Relaxed crystal structures

CsWN2 (Fd-3m), relaxed in r2SCAN:
{"group": "Fd-3m", "origin": 2, "cell": {"a": 8.721}, "sites": [["Cs", "8a", 0.125, 0.125, 0.125], ["W", "8b", 0.375, 0.375, 0.375], ["N", "16d", 0.5, 0.5, 0.5]]}

W5N6 (P63/mcm), relaxed in r2SCAN:
{"group": "P6_3/mcm", "cell": {"a": 4.876, "c": 11.231}, "sites": [["W", "2a", 0, 0, 0.25], ["W", "4c", "1/3", "2/3", 0.25], ["W", "4d", "1/3", "2/3", 0], ["N", "12k", 0.3331, 0, 0.1311]]}

Ba2W2N5 (C2/m), relaxed in r2SCAN:
{"group": "C2/m", "cell": {"a": 11.655, "b": 3.967, "c": 6.672, "beta": 100.43}, "sites": [["Ba", "4i", 0.4112, 0, 0.6791], ["W", "4i", 0.1486, 0, 0.9007], ["N", "2a", 0, 0, 0], ["N", "4i", 0.1231, 0, 0.6292], ["N", "4i", 0.3235, 0, 0.0252]]}

Ba2W2N5 (P21/c), relaxed in r2SCAN:
{"group": "P2_1/c", "cell": {"a": 7.936, "b": 5.949, "c": 9.178, "beta": 129.56}, "sites": [["Ba", "4e", 0.3526, 0.3163, 0.2589], ["W", "4e", 0.1007, 0.8376, 0.2192], ["N", "2a", 0, 0, 0], ["N", "4e", 0.0621, 0.0668, 0.3449], ["N", "4e", 0.3816, 0.7614, 0.3419]]}

LaWN3 (R3c), relaxed in r2SCAN:
{"group": "R3c", "cell": {"a": 5.681, "c": 13.925}, "sites": [["La", "6a", 0, 0, 0], ["W", "6a", 0, 0, 0.2479], ["N", "18b", 0.0006, 0.4511, 0.0186]]}

YWN2 (Pnma), relaxed in r2SCAN:
{"group": "Pnma", "cell": {"a": 5.715, "b": 3.191, "c": 10.5}, "sites": [["Y", "4c", 0.0785, 0.25, 0.1458], ["W", "4c", 0.4358, 0.25, 0.9065], ["N", "4c", 0.1651, 0.25, 0.7503], ["N", "4c", 0.2617, 0.25, 0.4927]]}

YWN2 (P63/mmc), relaxed in r2SCAN:
{"group": "P6_3/mmc", "cell": {"a": 3.019, "c": 11.783}, "sites": [["Y", "2a", 0, 0, 0], ["W", "2d", "1/3", "2/3", 0.75], ["N", "4f", "1/3", "2/3", 0.1444]]}
